Relaxed surfaces of Ag2Al2TeSe3 (C2)

Miller indices refer to the conventional cell with roughly a = 12.7 Å, b = 6.1 Å, c = 6.2 Å, beta = 117.8°. A slab's termination, or an adsorbate's site, needn't be the most stable one. Unless it was free, the lattice is the bulk crystal's, which may come from another functional.

A (101) slab with CO added as an adsorbate (10 Ag, 10 Al, 1 C, 1 O, 15 Se and 5 Te atoms), relaxed in r2SCAN+rVV10 with the first 23 atoms held:
42
Lattice="6.0129 0 0 0 16.3561 0 0 0 23.0862" pbc="T T F"
Se 1.725 0.254 5.63
Te 2.033 4.558 5.827
Se 1.4 12.709 5.859
Se 1.659 8.931 6.3
Al 0.693 14.858 6.61
Ag 0.609 2.388 6.712
Ag 0.511 6.51 6.818
Al 0.52 10.846 6.973
Ag 2.762 0.798 7.983
Al 3.082 4.682 8.129
Al 3.168 8.77 8.134
Se 4.485 10.821 8.092
Ag 2.785 12.96 8.104
Se 4.393 6.753 8.246
Te 4.704 15.002 8.193
Se 4.602 2.801 8.38
Se 1.606 4.733 10.127
Al 0.135 2.843 10.217
Se 1.409 0.815 10.293
Ag 5.997 6.844 10.318
Te 1.72 8.993 10.293
Ag 5.997 11.142 10.268
Al 0.135 15.143 10.369
Se 1.641 13.274 10.478
Se 4.62 15.191 12.218
Se 4.408 11.241 12.346
Te 4.654 3.006 12.356
Al 3.176 9.227 12.448
Ag 2.769 5.072 12.473
Se 4.497 7.183 12.501
Al 3.106 13.313 12.472
Ag 2.783 0.837 12.603
Al 0.53 7.154 13.621
Ag 0.528 11.484 13.772
Ag 0.63 15.584 13.872
Al 0.399 3.13 14.215
Se 1.68 9.065 14.293
Se 1.383 5.273 14.715
Te 2.058 13.429 14.776
Se 1.688 1.383 14.941
C 5.132 3.017 15.878
O 4.574 2.857 16.842

A (101) slab with CO added as an adsorbate (10 Ag, 10 Al, 1 C, 1 O, 15 Se and 5 Te atoms), relaxed in r2SCAN+rVV10 with the first 23 atoms held:
42
Lattice="6.0129 0 0 0 16.3561 0 0 0 23.0862" pbc="T T F"
Se 1.725 0.254 5.63
Te 2.033 4.558 5.827
Se 1.4 12.709 5.859
Se 1.659 8.931 6.3
Al 0.693 14.858 6.61
Ag 0.609 2.388 6.712
Ag 0.511 6.51 6.818
Al 0.52 10.846 6.973
Ag 2.762 0.798 7.983
Al 3.082 4.682 8.129
Al 3.168 8.77 8.134
Se 4.485 10.821 8.092
Ag 2.785 12.96 8.104
Se 4.393 6.753 8.246
Te 4.704 15.002 8.193
Se 4.602 2.801 8.38
Se 1.606 4.733 10.127
Al 0.135 2.843 10.217
Se 1.409 0.815 10.293
Ag 5.997 6.844 10.318
Te 1.72 8.993 10.293
Ag 5.997 11.142 10.268
Al 0.135 15.143 10.369
Se 1.642 13.277 10.482
Se 4.627 15.198 12.226
Se 4.386 11.233 12.345
Te 4.725 2.997 12.406
Ag 2.824 5.043 12.46
Se 4.52 7.211 12.485
Al 3.141 9.215 12.463
Al 3.106 13.321 12.482
Ag 2.778 0.839 12.586
Ag 0.484 11.555 13.775
Ag 0.637 15.641 13.888
Al 0.72 3.174 13.973
Al 0.328 7.276 13.981
Se 1.684 9.149 14.353
Se 1.442 5.32 14.715
Te 2.051 13.465 14.782
Se 1.765 1.425 14.947
C 5.116 7.431 15.697
O 4.412 7.41 16.572

A (101) slab with CO added as an adsorbate (10 Ag, 10 Al, 1 C, 1 O, 15 Se and 5 Te atoms), relaxed in r2SCAN+rVV10 with the first 23 atoms held:
42
Lattice="6.0129 0 0 0 16.3561 0 0 0 23.0862" pbc="T T F"
Se 1.725 0.254 5.63
Te 2.033 4.558 5.827
Se 1.4 12.709 5.859
Se 1.659 8.931 6.3
Al 0.693 14.858 6.61
Ag 0.609 2.388 6.712
Ag 0.511 6.51 6.818
Al 0.52 10.846 6.973
Ag 2.762 0.798 7.983
Al 3.082 4.682 8.129
Al 3.168 8.77 8.134
Se 4.485 10.821 8.092
Ag 2.785 12.96 8.104
Se 4.393 6.753 8.246
Te 4.704 15.002 8.193
Se 4.602 2.801 8.38
Se 1.606 4.733 10.127
Al 0.135 2.843 10.217
Se 1.409 0.815 10.293
Ag 5.997 6.844 10.318
Te 1.72 8.993 10.293
Ag 5.997 11.142 10.268
Al 0.135 15.143 10.369
Se 1.634 13.268 10.472
Se 4.613 15.181 12.225
Te 4.705 2.999 12.391
Al 3.177 9.275 12.443
Se 4.473 11.254 12.374
Al 3.106 13.279 12.449
Ag 2.802 5.056 12.472
Se 4.485 7.206 12.5
Ag 2.78 0.828 12.596
Al 0.529 7.188 13.605
Ag 0.627 15.618 13.885
Al 0.7 3.161 13.964
Se 1.651 9.116 14.263
Ag 0.126 11.5 14.479
Se 1.403 5.314 14.711
Te 2.026 13.412 14.745
Se 1.734 1.405 14.941
C 4.992 11.251 16.279
O 4.639 11.421 17.339

A (101) slab (10 Ag, 10 Al, 15 Se and 5 Te atoms), relaxed in r2SCAN+rVV10 with the first 23 atoms held:
40
Lattice="6.0129 0 0 0 16.3561 0 0 0 23.0862" pbc="T T F"
Se 1.725 0.254 5.63
Te 2.033 4.558 5.827
Se 1.4 12.709 5.859
Se 1.659 8.931 6.3
Al 0.693 14.858 6.61
Ag 0.609 2.388 6.712
Ag 0.511 6.51 6.818
Al 0.52 10.846 6.973
Ag 2.762 0.798 7.983
Al 3.082 4.682 8.129
Al 3.168 8.77 8.134
Se 4.485 10.821 8.092
Ag 2.785 12.96 8.104
Se 4.393 6.753 8.246
Te 4.704 15.002 8.193
Se 4.602 2.801 8.38
Se 1.606 4.733 10.127
Al 0.135 2.843 10.217
Se 1.409 0.815 10.293
Ag 5.997 6.844 10.318
Te 1.72 8.993 10.293
Ag 5.997 11.142 10.268
Al 0.135 15.143 10.369
Se 1.64 13.275 10.477
Se 4.616 15.197 12.218
Se 4.401 11.237 12.344
Te 4.7 2.996 12.388
Ag 2.774 5.043 12.482
Se 4.486 7.172 12.495
Al 3.168 9.224 12.453
Al 3.104 13.314 12.476
Ag 2.766 0.842 12.603
Al 0.521 7.142 13.614
Ag 0.523 11.48 13.767
Ag 0.626 15.598 13.88
Al 0.687 3.13 13.975
Se 1.662 9.057 14.287
Se 1.395 5.279 14.729
Te 2.045 13.427 14.774
Se 1.722 1.381 14.957

A (210) slab (12 Ag, 12 Al, 18 Se and 6 Te atoms), relaxed in r2SCAN+rVV10 with the first 16 atoms held:
48
Lattice="6.1369 0 0 0.2899 16.3868 0 0 0 24.8345" pbc="T T F"
Ag 1.847 6.567 11.284
Se 3.358 8.734 11.297
Ag 1.656 2.592 11.416
Se 3.524 4.496 11.435
Se 3.192 12.682 11.426
Al 1.869 14.68 11.42
Te 3.213 0.312 11.508
Al 1.924 10.644 11.485
Ag 5.061 12.554 13.327
Se 0.435 14.721 13.339
Al 4.848 0.244 13.528
Se 6.116 2.282 13.468
Al 4.793 4.28 13.462
Te 0.29 6.299 13.55
Ag 4.869 8.579 13.458
Se 0.601 10.483 13.477
Se 3.482 13.233 6.78
Se 2.89 0.627 7.154
Se 3.677 8.81 7.213
Te 3.31 4.565 7.333
Ag 2.483 11.032 7.811
Al 2.442 14.889 7.916
Al 2.027 2.551 8.181
Ag 2.151 7.001 8.155
Ag 4.656 0.349 9.133
Ag 4.502 12.808 9.114
Se 6.15 2.608 9.345
Al 4.721 8.72 9.264
Al 4.845 4.68 9.438
Se 6.075 6.691 9.43
Se 0.606 14.775 9.391
Te 0.271 10.757 9.456
Se 3.334 4.251 15.377
Se 3.535 0.198 15.524
Se 3.176 8.235 15.491
Al 1.871 10.192 15.49
Te 3.348 12.402 15.515
Ag 1.817 14.781 15.633
Ag 1.434 2.332 15.724
Al 1.856 6.178 15.681
Ag 5.416 7.96 16.742
Al 5.515 12.327 16.807
Ag 5.468 4.072 16.954
Al 5.63 16.375 17.028
Se 0.454 10.363 17.398
Se 0.761 6.125 17.71
Se 0.289 14.262 17.767
Te 0.389 1.824 18.202

A (110) slab (6 Ag, 6 Al, 9 Se and 3 Te atoms), relaxed in r2SCAN+rVV10 with the first 10 atoms held:
24
Lattice="6.1369 0 0 -2.9235 6.3257 0 0 0 29.5833" pbc="T T F"
Se 0.145 1.369 11.802
Ag 1.847 5.64 12.49
Se 3.524 3.729 13.301
Ag 1.656 1.921 13.898
Te 0.29 6.119 14.721
Al -1.344 4.179 15.29
Se -0.021 2.29 15.941
Al 4.848 0.38 16.655
Se 3.358 4.837 17.093
Ag 1.847 2.783 17.781
Se 0.712 0.087 7.781
Ag 5.004 1.659 8.166
Ag 2.004 5.318 9.163
Te 3.054 2.757 9.482
Al 1.499 0.668 9.914
Se -0.07 5.162 10.703
Al -1.313 3.208 11.358
Se 3.536 0.864 18.586
Ag -1.394 5.539 19.25
Te 0.177 3.326 19.937
Al 4.776 1.264 20.618
Al 2.322 3.718 21.246
Se 3.272 5.85 21.43
Se 3.31 1.946 22.324

A (11-1) slab (6 Ag, 6 Al, 9 Se and 3 Te atoms), relaxed in r2SCAN+rVV10 with the first 8 atoms held:
24
Lattice="6.9686 0 0 -1.7999 6.863 0 0 0 25.4429" pbc="T T F"
Se 3.212 3.974 11.494
Al 0.914 3.306 11.614
Ag 3.345 6.61 11.594
Te 0.761 0.714 11.716
Se -0.087 4.165 13.615
Ag 4.443 3.081 13.654
Al 0.036 6.552 13.849
Se 4.106 0.451 13.949
Se 0.558 0.64 6.789
Te 3.47 4.17 7.31
Ag 1.105 2.854 7.966
Al 3.972 6.632 7.966
Ag -0.33 6.836 9.119
Se 4.146 0.788 9.359
Al 4.397 3.197 9.533
Se -0.341 4.099 9.736
Se 0.615 0.506 15.742
Al 3.514 6.577 15.904
Te 3.222 3.983 15.984
Ag 0.466 3.232 16.117
Ag 0.277 6.001 17.428
Al 4.933 2.831 17.522
Se 4.398 0.56 17.924
Se -0.238 3.759 18.581

A (30-1) slab (12 Ag, 12 Al, 18 Se and 6 Te atoms), relaxed in r2SCAN+rVV10:
48
Lattice="6.0129 0 0 0 16.7855 0 0 0 24.8816" pbc="T T F"
Se 1.631 12.675 6.842
Te 1.881 16.669 6.967
Se 1.192 8.405 7.167
Se 1.617 3.824 7.567
Ag 2.509 6.379 7.922
Ag 2.571 10.467 7.928
Al 2.625 14.383 7.948
Al 2.786 1.933 8.252
Ag 0.407 12.248 9.092
Se 4.894 1.825 9.239
Ag 0.283 16.203 9.168
Al 0.232 8.311 9.261
Al 0.146 3.925 9.435
Te 4.779 6.089 9.373
Se 4.665 10.164 9.523
Se 4.443 14.309 9.463
Ag 3.046 1.72 11.098
Se 1.575 8.226 11.297
Se 1.448 3.79 11.441
Al 3.183 10.01 11.387
Ag 2.994 5.986 11.469
Te 1.702 12.187 11.529
Al 3.215 14.302 11.522
Se 1.693 16.179 11.472
Te 4.708 1.508 13.352
Ag 6 7.708 13.412
Se 4.455 9.905 13.44
Se 4.699 14.301 13.409
Al 0.208 16.178 13.36
Al 0.176 3.684 13.495
Se 4.582 5.469 13.585
Ag 0.039 11.975 13.784
Se 1.659 3.531 15.359
Al 3.152 9.77 15.446
Se 1.437 16.171 15.418
Te 1.773 7.605 15.509
Al 3.238 5.383 15.62
Se 1.888 11.87 15.643
Ag 3.289 14.277 15.714
Ag 3.414 1.447 15.79
Al 5.792 11.761 16.629
Al 5.632 16.097 16.934
Ag 5.577 3.227 16.953
Ag 5.515 7.316 16.959
Se 4.624 9.87 17.315
Se 4.198 5.289 17.715
Te 4.888 13.811 17.915
Se 4.638 1.02 18.039

A (101) slab (8 Ag, 8 Al, 12 Se and 4 Te atoms), relaxed in r2SCAN+rVV10 with the first 16 atoms held:
32
Lattice="6.0129 0 0 0 16.3561 0 0 0 20.9979" pbc="T T F"
Se 4.612 10.663 9.288
Ag 2.991 0.716 9.43
Al 3.142 8.773 9.379
Al 3.142 4.717 9.531
Se 4.415 6.745 9.455
Ag 2.991 12.774 9.48
Te 4.726 14.923 9.455
Se 4.612 2.826 9.621
Se 1.606 4.733 11.377
Se 1.409 0.815 11.543
Al 0.135 2.843 11.467
Te 1.72 8.993 11.543
Ag 5.997 11.142 11.518
Ag 5.997 6.844 11.568
Al 0.135 15.143 11.619
Se 1.606 13.253 11.71
Se 1.831 0.268 7.037
Te 2.191 4.537 7.138
Se 1.539 12.709 7.215
Se 1.728 8.849 7.472
Al 0.769 14.855 7.908
Ag 0.687 2.445 8.026
Ag 0.499 6.364 8.041
Al 0.618 10.761 8.108
Al 3.624 13.154 12.89
Ag 3.505 1.196 12.957
Ag 3.694 5.115 12.972
Al 3.775 9.06 13.09
Se 4.735 15.066 13.526
Se 4.546 11.207 13.783
Te 5.198 3.022 13.859
Se 4.837 7.292 13.961

A (101) slab with H added as an adsorbate (8 Ag, 8 Al, 1 H, 12 Se and 4 Te atoms, net moment 1 μB), relaxed in r2SCAN+rVV10 with the first 16 atoms held:
33
Lattice="6.0129 0 0 0 16.3561 0 0 0 20.9979" pbc="T T F"
Se 1.831 0.268 5.787
Te 2.191 4.537 5.888
Se 1.539 12.709 5.965
Se 1.728 8.849 6.222
Al 0.769 14.855 6.658
Ag 0.687 2.445 6.776
Ag 0.499 6.364 6.791
Al 0.618 10.761 6.858
Se 4.612 10.663 8.038
Al 3.142 8.773 8.129
Ag 2.991 0.716 8.18
Se 4.415 6.745 8.205
Ag 2.991 12.774 8.23
Te 4.726 14.923 8.205
Al 3.142 4.717 8.281
Se 4.612 2.826 8.371
Se 1.584 4.712 10.137
Se 1.335 0.768 10.323
Al 0.022 2.806 10.324
Te 1.747 8.98 10.313
Ag 5.911 11.14 10.394
Se 1.606 13.208 10.401
Ag 5.839 6.787 10.461
Al 0.068 15.064 10.463
Ag 3.507 0.983 11.749
Ag 3.424 5.495 11.736
Al 3.756 9.207 11.931
Se 4.667 15.063 12.348
Al 3.059 13.255 12.359
Te 4.806 3.178 12.562
Se 4.514 11.294 12.597
Se 4.787 7.357 12.823
H 2.162 13.394 13.65

A (101) slab with H added as an adsorbate (8 Ag, 8 Al, 1 H, 12 Se and 4 Te atoms, net moment 1 μB), relaxed in r2SCAN+rVV10 with the first 16 atoms held:
33
Lattice="6.0129 0 0 0 16.3561 0 0 0 20.9979" pbc="T T F"
Se 1.831 0.268 5.787
Te 2.191 4.537 5.888
Se 1.539 12.709 5.965
Se 1.728 8.849 6.222
Al 0.769 14.855 6.658
Ag 0.687 2.445 6.776
Ag 0.499 6.364 6.791
Al 0.618 10.761 6.858
Se 4.612 10.663 8.038
Al 3.142 8.773 8.129
Ag 2.991 0.716 8.18
Se 4.415 6.745 8.205
Ag 2.991 12.774 8.23
Te 4.726 14.923 8.205
Al 3.142 4.717 8.281
Se 4.612 2.826 8.371
Se 1.585 4.698 10.133
H 4.602 12.576 10.243
Se 1.35 0.762 10.311
Al 0.021 2.795 10.327
Te 1.757 8.995 10.34
Ag 5.868 6.779 10.45
Se 1.553 13.125 10.473
Al 0.105 15.061 10.478
Ag 5.849 10.992 10.843
Al 3.719 12.995 11.515
Ag 3.519 0.942 11.732
Ag 3.451 5.432 11.724
Al 3.762 9.166 11.996
Se 4.68 15.009 12.364
Te 4.822 3.125 12.572
Se 4.808 7.293 12.816
Se 4.227 11.188 13.054

A (101) slab (8 Ag, 8 Al, 12 Se and 4 Te atoms), relaxed in r2SCAN+rVV10 with the first 16 atoms held:
32
Lattice="6.0129 0 0 0 16.3561 0 0 0 20.9979" pbc="T T F"
Se 1.831 0.268 5.787
Te 2.191 4.537 5.888
Se 1.539 12.709 5.965
Se 1.728 8.849 6.222
Al 0.769 14.855 6.658
Ag 0.687 2.445 6.776
Ag 0.499 6.364 6.791
Al 0.618 10.761 6.858
Se 4.612 10.663 8.038
Al 3.142 8.773 8.129
Ag 2.991 0.716 8.18
Se 4.415 6.745 8.205
Ag 2.991 12.774 8.23
Te 4.726 14.923 8.205
Al 3.142 4.717 8.281
Se 4.612 2.826 8.371
Se 1.626 4.727 10.175
Se 1.369 0.787 10.273
Te 1.706 8.892 10.297
Al 0.026 2.872 10.357
Ag 5.856 10.97 10.425
Se 1.495 13.118 10.406
Al 0.109 15.165 10.412
Ag 5.761 6.673 10.492
Al 3.521 13.085 11.584
Ag 3.441 1.159 11.725
Ag 3.628 5.092 11.85
Al 3.72 9.024 11.884
Se 4.633 15.002 12.254
Se 4.41 11.185 12.626
Te 5.109 2.967 12.73
Se 4.766 7.282 12.849

A (101) slab with S added as an adsorbate (8 Ag, 8 Al, 1 S, 12 Se and 4 Te atoms), relaxed in r2SCAN+rVV10 with the first 16 atoms held:
33
Lattice="6.0129 0 0 0 16.3561 0 0 0 20.9979" pbc="T T F"
Se 1.831 0.268 5.787
Te 2.191 4.537 5.888
Se 1.539 12.709 5.965
Se 1.728 8.849 6.222
Al 0.769 14.855 6.658
Ag 0.687 2.445 6.776
Ag 0.499 6.364 6.791
Al 0.618 10.761 6.858
Se 4.612 10.663 8.038
Al 3.142 8.773 8.129
Ag 2.991 0.716 8.18
Se 4.415 6.745 8.205
Ag 2.991 12.774 8.23
Te 4.726 14.923 8.205
Al 3.142 4.717 8.281
Se 4.612 2.826 8.371
Se 1.626 4.711 10.15
Se 1.377 0.818 10.307
Al 0.017 2.884 10.342
Te 1.743 8.948 10.3
Ag 5.791 6.6 10.422
Ag 5.827 11.008 10.448
Se 1.488 13.156 10.41
Al 0.102 15.192 10.421
Al 3.476 13.136 11.648
Ag 3.467 1.253 11.76
Ag 3.316 5.047 12.11
Al 3.571 9.062 12.122
Se 4.613 15.067 12.259
S 5.328 7.744 12.588
Te 5.115 3.127 12.723
Se 4.392 11.253 12.67
Se 3.329 7.261 13.664

A (101) slab with S added as an adsorbate (8 Ag, 8 Al, 1 S, 12 Se and 4 Te atoms), relaxed in r2SCAN+rVV10 with the first 16 atoms held:
33
Lattice="6.0129 0 0 0 16.3561 0 0 0 20.9979" pbc="T T F"
Se 1.831 0.268 5.787
Te 2.191 4.537 5.888
Se 1.539 12.709 5.965
Se 1.728 8.849 6.222
Al 0.769 14.855 6.658
Ag 0.687 2.445 6.776
Ag 0.499 6.364 6.791
Al 0.618 10.761 6.858
Se 4.612 10.663 8.038
Al 3.142 8.773 8.129
Ag 2.991 0.716 8.18
Se 4.415 6.745 8.205
Ag 2.991 12.774 8.23
Te 4.726 14.923 8.205
Al 3.142 4.717 8.281
Se 4.612 2.826 8.371
Se 1.381 0.814 10.246
Se 1.62 4.73 10.178
Al 0.019 2.883 10.337
Te 1.677 8.892 10.281
Al 0.204 15.149 10.348
Se 1.586 13.113 10.412
Ag 5.743 6.687 10.511
Ag 5.824 10.969 10.487
Ag 3.252 1.253 11.93
Ag 3.633 5.022 11.852
Al 3.639 8.988 11.937
Al 3.338 13.145 12.027
S 5.312 14.398 12.326
Te 5.146 2.908 12.738
Se 4.362 11.111 12.69
Se 4.706 7.231 12.863
Se 3.375 15.137 13.309
